Relaxed structures: Fm-3m KI(100) on I-42d SiO2(100)

3 cells of KI(100) on 2 of SiO2(100), with [011] along [010]; the film is strained by −1.5% and −1.9% in the plane and +0.5% along its normal. The learned potential PET-MAD placed the film on the substrate, for up to three pairs of terminations. DFT then relaxed up to 6 Å on each side of the interface, with the rest of the substrate held and the rest of the film rigid, and the same atoms of each slab alone.

The interface (18 I, 18 K, 64 O and 32 Si atoms), relaxed in r2SCAN+rVV10:
132
Lattice="4.8856 0 0 0 14.5961 0 0 0 53.76" pbc="T T F"
O 4.088 0.757 7.019
O 4.088 8.055 7.019
O 1.067 2.741 7.693
O 1.067 10.04 7.693
Si 4.718 1.635 8.077
Si 4.718 8.933 8.077
Si 2.17 3.279 8.656
Si 2.17 10.577 8.656
O 3.626 2.753 8.806
O 3.626 10.051 8.806
O 0.542 1.015 9.455
O 1.863 4.591 9.476
O 0.542 8.313 9.455
O 1.863 11.889 9.476
O 3.744 6.358 10.133
O 3.744 13.656 10.133
Si 0.041 0.046 10.641
Si 0.041 7.345 10.641
Si 2.49 5.525 10.686
Si 2.49 12.823 10.686
O 1.292 6.47 11.176
O 1.292 13.768 11.176
O 4.358 0.913 11.881
O 2.968 4.554 11.874
O 4.358 8.211 11.881
O 2.968 11.852 11.874
O 1.221 2.737 12.58
O 1.221 10.035 12.58
Si 0 1.824 13.107
Si 2.443 3.649 13.107
Si 0 9.123 13.107
Si 2.443 10.947 13.107
O 3.664 2.737 13.634
O 3.664 10.035 13.634
O 0.527 0.912 14.329
O 1.916 4.561 14.329
O 0.527 8.21 14.329
O 1.916 11.859 14.329
O 3.664 6.386 15.023
O 3.664 13.684 15.023
Si 0 0 15.55
Si 2.443 5.474 15.55
Si 0 7.298 15.55
Si 2.443 12.772 15.55
O 1.221 6.386 16.077
O 1.221 13.684 16.077
O 4.359 0.912 16.771
O 2.97 4.561 16.771
O 4.359 8.21 16.771
O 2.97 11.859 16.771
O 1.221 2.737 17.466
O 1.221 10.035 17.466
Si 0 1.824 17.993
Si 2.443 3.649 17.993
Si 0 9.123 17.993
Si 2.443 10.947 17.993
O 3.664 2.737 18.52
O 3.664 10.035 18.52
O 0.527 0.912 19.214
O 1.916 4.561 19.214
O 0.527 8.21 19.214
O 1.916 11.859 19.214
O 3.664 6.386 19.909
O 3.664 13.684 19.909
Si 0 0 20.436
Si 2.443 5.474 20.436
Si 0 7.298 20.436
Si 2.443 12.772 20.436
O 1.223 6.388 20.977
O 1.223 13.684 20.963
O 3.003 4.484 21.608
O 4.343 8.271 21.639
O 2.901 11.798 21.619
O 4.42 0.911 21.666
O 1.631 2.385 22.453
O 0.763 10.395 22.52
Si 0.288 1.616 22.911
Si 2.745 3.494 22.876
Si 4.533 9.282 22.9
Si 2.134 11.164 22.894
O 4.081 2.706 23.416
O 3.185 10.041 23.406
O 1.782 12.434 23.844
O 0.717 0.441 23.965
O 2.191 4.356 24.103
O 0.126 8.42 24.176
Si 1.139 13.649 24.712
O 4.188 5.918 24.797
O 1.808 6.731 25.148
Si 0.276 7.137 25.116
Si 2.708 5.353 25.297
O 4.705 13.05 25.414
O 2.285 14.041 25.81
Si 3.452 13.064 26.453
O 2.65 4.704 26.702
O 3.049 11.686 27.035
K 2.153 2.296 27.228
I 4.588 7.959 27.432
K 0.814 11.151 28.112
I 4.371 14.433 28.393
K 2.237 5.754 28.941
I 4.703 3.526 29.43
I 2.01 11.303 31.898
K 4.476 13.838 32.319
I 2.05 6.547 32.477
K 4.476 8.945 32.587
I 2.052 1.537 32.689
K 4.492 3.968 32.653
K 2.048 1.616 36.051
I 4.491 4.049 36.051
K 2.048 6.482 36.051
I 4.491 8.915 36.051
K 2.048 11.347 36.051
I 4.491 13.78 36.051
I 2.048 1.616 39.574
K 4.491 4.049 39.574
I 2.048 6.482 39.574
K 4.491 8.915 39.574
I 2.048 11.347 39.574
K 4.491 13.78 39.574
K 2.057 1.625 43.096
I 4.499 4.059 43.068
K 2.057 6.49 43.096
I 4.499 8.924 43.068
K 2.057 11.356 43.096
I 4.499 13.789 43.068
I 2.052 1.626 46.614
K 4.496 4.057 46.554
I 2.052 6.492 46.614
K 4.496 8.923 46.554
I 2.052 11.357 46.614
K 4.496 13.788 46.554

The strained slab of Fm-3m KI(100) alone (18 I and 18 K atoms), relaxed in r2SCAN+rVV10:
36
Lattice="4.8856 0 0 0 14.5961 0 0 0 30.72" pbc="T T F"
K 2.065 1.718 6.622
I 4.506 4.153 6.559
K 2.065 6.583 6.622
I 4.506 9.018 6.559
K 2.065 11.449 6.622
I 4.506 13.883 6.559
I 2.061 1.715 10.105
K 4.505 4.147 10.077
I 2.061 6.581 10.105
K 4.505 9.012 10.077
I 2.061 11.446 10.105
K 4.505 13.878 10.077
K 2.059 1.709 13.597
I 4.502 4.141 13.597
K 2.059 6.574 13.597
I 4.502 9.007 13.597
K 2.059 11.44 13.597
I 4.502 13.872 13.597
I 2.059 1.709 17.121
K 4.502 4.141 17.121
I 2.059 6.574 17.121
K 4.502 9.007 17.121
I 2.059 11.44 17.121
K 4.502 13.872 17.121
K 2.068 1.718 20.643
I 4.51 4.151 20.615
K 2.068 6.583 20.643
I 4.51 9.017 20.615
K 2.068 11.448 20.643
I 4.51 13.882 20.615
K 4.507 4.15 24.101
K 4.507 9.015 24.101
K 4.507 13.88 24.101
I 2.063 1.719 24.161
I 2.063 6.584 24.161
I 2.063 11.45 24.161
